Relaxed structures: I41/amd NbBO4(110) on P41212 TeO2(100)

3 cells of NbBO4(110) on 2 of TeO2(100), with [1-10] along [011]; the film is strained by +4.4% and −3.8% in the plane and −0.1% along its normal. The learned potential PET-MAD placed the film on the substrate, for up to three pairs of terminations. DFT then relaxed up to 6 Å on each side of the interface, with the rest of the substrate held and the rest of the film rigid, and the same atoms of each slab alone.

The interface (24 B, 24 Nb, 160 O and 32 Te atoms), relaxed in r2SCAN+rVV10:
240
Lattice="4.7759 7.6001 0 -4.7759 7.6001 0 0 0 51.2" pbc="T T F"
Te -0.1 7.51 6.659
Te 4.676 7.51 6.659
O -1.594 6.397 6.834
O 3.181 6.397 6.834
O -0.716 1.507 7.396
O -0.716 9.107 7.396
O 1.652 4.142 7.63
O 1.652 11.742 7.63
O -3.892 6.99 8.218
O 0.884 6.99 8.218
Te -2.534 5.552 8.615
Te 2.242 5.553 8.615
Te -2.299 9.628 8.868
Te 2.477 9.628 8.868
O -1.153 3.411 9.452
O -1.153 11.011 9.452
O -1.657 8.184 9.957
O 3.119 8.184 9.957
O 0.723 5.252 10.05
O 0.723 12.852 10.05
O 1.242 2.409 10.513
O 1.242 10.009 10.513
Te 0.116 3.823 11.118
Te 0.116 11.423 11.118
Te -0.133 7.614 11.279
Te 4.643 7.615 11.279
O -1.259 6.19 11.828
O 3.517 6.19 11.828
O 1.731 4.289 12.378
O 1.731 11.889 12.378
O -0.657 1.411 12.456
O -0.657 9.011 12.456
O -3.62 7.111 12.954
O 1.155 7.111 12.954
Te -2.497 5.7 13.502
Te 2.279 5.7 13.502
Te -2.279 9.5 13.72
Te 2.497 9.5 13.72
O -1.155 3.311 14.268
O -1.155 10.911 14.268
O 0.657 5.211 14.766
O -1.731 8.089 14.844
O 3.044 8.089 14.844
O 0.656 12.811 14.766
O 1.233 2.389 15.342
O 1.233 9.989 15.342
Te 0.109 3.8 15.89
Te 0.109 11.4 15.89
Te -0.109 7.6 16.108
Te 4.667 7.6 16.108
O -1.233 6.189 16.655
O 3.543 6.189 16.655
O -0.657 1.411 17.232
O 1.731 4.289 17.154
O -0.657 9.011 17.232
O 1.731 11.889 17.154
O -3.62 7.111 17.73
O 1.155 7.111 17.73
Te -2.497 5.7 18.278
Te 2.279 5.7 18.278
Te -2.279 9.5 18.496
Te 2.497 9.5 18.496
O -1.155 3.311 19.043
O -1.155 10.911 19.043
O 0.657 5.211 19.542
O 0.656 12.811 19.542
O -1.731 8.089 19.619
O 3.044 8.089 19.619
O 1.235 9.961 20.147
O 1.22 2.367 20.152
Te 0.124 3.813 20.693
Te 0.172 11.413 20.725
Te -0.111 7.623 20.844
Te 4.709 7.566 20.827
O 3.633 6.153 21.444
O -1.087 6.179 21.517
O 1.726 4.349 21.923
O 1.795 11.933 21.85
O -0.738 1.363 21.994
O -0.659 9 22.033
O -3.491 7.207 22.338
O 1.36 7.279 22.445
Te -2.542 5.744 23.091
Te 2.296 5.751 23.059
Te 2.647 9.164 23.353
Te -1.993 9.296 23.571
O -0.941 3.041 24.014
O 0.502 12.873 24.04
O 0.665 5.315 24.292
O -1.782 7.707 24.401
O 3.133 7.813 24.447
O -0.409 10.186 24.416
O 1.708 2.786 25.262
Te 0.167 3.838 25.352
Te -0.399 11.86 25.389
O 1.274 11.538 26.257
O -0.349 1.02 27.373
O -1.632 3.14 27.446
O 2.809 5.593 27.401
O -0.433 6.082 27.37
O -1.851 8.182 27.376
O -0.759 11.006 27.485
B -1.157 7.132 28.111
B -1.078 2.056 28.159
Nb 1.291 10.951 28.181
B -1.255 12.129 28.233
Nb -3.489 8.392 28.339
Nb 1.189 5.879 28.392
O 2.331 9.302 28.897
O 0.082 12.519 28.912
O -2.42 6.742 28.956
O 0.074 7.499 28.986
O 0.123 2.368 29.063
O 2.328 4.29 29.112
O -2.439 4.317 29.652
O 0.061 4.841 29.689
O 2.356 6.902 29.674
O -2.39 9.415 29.69
O 0.116 9.945 29.666
O 0.1 14.969 29.67
B -1.192 4.582 30.428
Nb -3.569 5.842 30.45
B 3.619 7.141 30.426
B -1.129 9.683 30.425
Nb 1.217 3.315 30.5
Nb 1.221 8.433 30.457
O -0.77 3.465 31.235
O -1.611 5.707 31.22
O 3.206 8.276 31.207
O -0.729 8.552 31.229
O -1.569 10.788 31.247
O -0.758 13.601 31.21
O 0.807 1.919 31.88
O 1.632 4.733 31.883
O 0.798 6.981 31.857
O -3.135 7.273 31.861
O 1.641 9.807 31.873
O 0.799 12.049 31.862
Nb -1.168 2.063 32.625
Nb -1.168 7.13 32.625
Nb -1.168 12.197 32.625
B 1.22 5.862 32.678
B -3.556 8.396 32.678
B 1.22 10.929 32.678
O -0.019 0.568 33.449
O -0.019 5.635 33.449
O 2.462 6.095 33.444
O -2.314 8.629 33.444
O -0.019 10.701 33.449
O 2.462 11.162 33.444
O -0.019 3.102 34.038
O -2.314 6.094 34.044
O -0.019 8.169 34.038
O 2.462 8.627 34.044
O -2.314 11.16 34.044
O -0.019 13.236 34.038
B 1.22 3.329 34.811
B -3.556 5.863 34.811
B 1.22 8.396 34.811
Nb -1.168 4.597 34.863
Nb 3.608 7.13 34.863
Nb -1.168 9.664 34.863
O 0.801 4.444 35.629
O -3.975 6.977 35.629
O 1.638 7.28 35.626
O 0.801 9.51 35.629
O -3.138 9.814 35.626
O 1.638 12.347 35.626
O -1.588 3.175 36.248
O 3.188 5.708 36.248
O -1.588 8.242 36.248
O -0.749 6.014 36.251
O 4.027 8.547 36.251
O -0.749 11.081 36.251
Nb 1.22 5.863 37.015
Nb -3.556 8.396 37.015
Nb 1.22 10.93 37.015
B -1.168 2.062 37.067
B -1.168 7.129 37.067
B -1.168 12.196 37.067
O 0.074 2.295 37.834
O 2.369 4.368 37.839
O -2.407 6.901 37.839
O 0.074 7.362 37.834
O 2.369 9.434 37.839
O 0.074 12.429 37.834
O -2.407 4.369 38.428
O 0.074 4.827 38.434
O 2.369 6.902 38.428
O -2.407 9.435 38.428
O 0.074 9.894 38.434
O 0.074 14.96 38.434
B -1.168 4.596 39.201
B 3.608 7.129 39.201
B -1.168 9.663 39.201
Nb 1.22 3.33 39.252
Nb -3.556 5.864 39.252
Nb 1.22 8.397 39.252
O -0.75 3.474 40.007
O -1.587 5.718 40.009
O 3.189 8.251 40.009
O -0.75 8.541 40.007
O -1.587 10.785 40.009
O -0.75 13.607 40.007
O 0.795 1.915 40.636
O 1.642 4.744 40.639
O 0.795 6.981 40.636
O -3.134 7.277 40.639
O 1.642 9.81 40.639
O 0.795 12.048 40.636
Nb -1.169 2.064 41.414
B 1.221 5.864 41.429
Nb -1.169 7.131 41.414
B -3.555 8.397 41.429
B 1.221 10.931 41.429
Nb -1.169 12.198 41.414
O -0.035 0.519 42.184
O -0.035 5.585 42.184
O 2.476 6.146 42.181
O -2.3 8.68 42.181
O -0.035 10.652 42.184
O 2.476 11.213 42.181
O -0.029 2.951 42.9
O -2.306 6.249 42.906
O -0.029 8.018 42.9
O 2.47 8.782 42.906
O -2.306 11.316 42.906
O -0.029 13.085 42.9
Nb -1.166 4.598 43.54
Nb 3.61 7.131 43.54
Nb -1.166 9.664 43.54
B 1.221 3.328 43.775
B -3.555 5.862 43.775
B 1.221 8.395 43.775
O 0.474 4.361 44.522
O -2.815 4.826 44.516
O -4.302 6.894 44.522
O 1.961 7.359 44.516
O 0.474 9.427 44.522
O -2.815 9.893 44.516

The strained slab of I41/amd NbBO4(110) alone (24 B, 24 Nb and 96 O atoms), relaxed in r2SCAN+rVV10:
144
Lattice="4.7759 7.6001 0 -4.7759 7.6001 0 0 0 30.72" pbc="T T F"
O 0.168 1.228 6.652
O 0.17 6.299 6.651
O 0.161 11.356 6.658
O -1.524 3.06 7.009
O 3.252 5.594 7.011
O -1.522 8.129 7.009
B -0.485 2.231 7.381
B -0.483 7.3 7.381
B -0.488 12.362 7.386
Nb 1.536 5.763 7.969
Nb -3.239 8.296 7.969
Nb 1.536 10.828 7.97
O 2.114 4.042 8.475
O -2.662 6.576 8.476
O 2.115 9.109 8.478
O 0.161 2.285 8.616
O 0.161 7.353 8.617
O 0.16 12.418 8.619
O 0.068 4.856 9.237
O 0.069 9.922 9.239
O 0.068 14.989 9.238
O -2.355 4.264 9.335
O 2.421 6.797 9.336
O -2.354 9.331 9.335
B -1.113 4.636 10.05
Nb 1.201 3.345 10.07
Nb -3.575 5.878 10.071
B 3.663 7.169 10.051
Nb 1.201 8.411 10.072
B -1.113 9.702 10.05
O -1.573 5.77 10.796
O 3.202 8.303 10.797
O -1.573 10.837 10.796
O -0.698 3.525 10.879
O -0.699 8.592 10.88
O -0.698 13.659 10.88
O 0.81 1.911 11.468
O 1.657 4.754 11.465
O 0.81 6.978 11.468
O -3.119 7.287 11.466
O 1.656 9.82 11.466
O 0.81 12.045 11.468
Nb -1.155 2.069 12.229
Nb -1.155 7.135 12.229
Nb -1.155 12.202 12.229
B 1.233 5.868 12.282
B -3.543 8.401 12.282
B 1.233 10.934 12.282
O 2.475 6.101 13.048
O -2.301 8.634 13.048
O 2.475 11.167 13.048
O -0.006 0.573 13.053
O -0.006 5.64 13.053
O -0.006 10.707 13.053
O -0.006 3.107 13.642
O -2.301 6.099 13.648
O -0.006 8.174 13.642
O 2.475 8.632 13.648
O -2.301 11.166 13.648
O -0.006 13.241 13.642
B 1.233 3.335 14.415
B -3.543 5.868 14.415
B 1.233 8.401 14.415
Nb -1.155 4.602 14.467
Nb 3.621 7.136 14.467
Nb -1.155 9.669 14.467
O 0.814 4.449 15.233
O -3.962 6.982 15.233
O 1.651 7.286 15.23
O 0.814 9.516 15.233
O -3.125 9.819 15.23
O 1.651 12.352 15.23
O -1.575 3.18 15.852
O 3.201 5.714 15.852
O -0.736 6.019 15.855
O -1.575 8.247 15.852
O 4.04 8.553 15.855
O -0.736 11.086 15.855
Nb 1.233 5.869 16.619
Nb -3.543 8.402 16.619
Nb 1.233 10.935 16.619
B -1.155 2.068 16.672
B -1.155 7.135 16.672
B -1.155 12.201 16.672
O 0.087 2.301 17.438
O 2.382 4.373 17.443
O -2.394 6.907 17.443
O 0.087 7.367 17.438
O 2.382 9.44 17.443
O 0.087 12.434 17.438
O -2.394 4.374 18.032
O 0.087 4.832 18.038
O 2.382 6.908 18.032
O -2.394 9.441 18.032
O 0.087 9.899 18.038
O 0.087 14.966 18.038
B -1.155 4.601 18.805
B 3.621 7.135 18.805
B -1.155 9.668 18.805
Nb 1.233 3.336 18.857
Nb -3.543 5.869 18.857
Nb 1.233 8.402 18.857
O -0.737 3.479 19.611
O -1.574 5.723 19.613
O 3.202 8.257 19.613
O -0.737 8.546 19.611
O -1.574 10.79 19.613
O -0.737 13.613 19.611
O 0.809 1.92 20.24
O 1.655 4.749 20.243
O 0.809 6.987 20.24
O -3.121 7.282 20.243
O 1.655 9.816 20.243
O 0.809 12.053 20.24
Nb -1.156 2.07 21.018
B 1.234 5.869 21.033
Nb -1.156 7.136 21.018
B -3.542 8.402 21.033
B 1.234 10.936 21.033
Nb -1.156 12.203 21.018
O -0.022 0.524 21.788
O -0.022 5.591 21.788
O 2.489 6.152 21.785
O -2.287 8.685 21.785
O -0.022 10.658 21.788
O 2.489 11.218 21.785
O -0.016 2.957 22.504
O -2.293 6.254 22.51
O -0.016 8.023 22.504
O 2.483 8.788 22.51
O -2.293 11.321 22.51
O -0.016 13.09 22.504
Nb -1.153 4.603 23.145
Nb 3.623 7.136 23.145
Nb -1.153 9.67 23.145
B 1.234 3.334 23.379
B -3.542 5.867 23.379
B 1.234 8.4 23.379
O 0.487 4.366 24.126
O -2.802 4.831 24.12
O -4.289 6.899 24.126
O 1.974 7.365 24.12
O 0.487 9.433 24.126
O -2.802 9.898 24.12
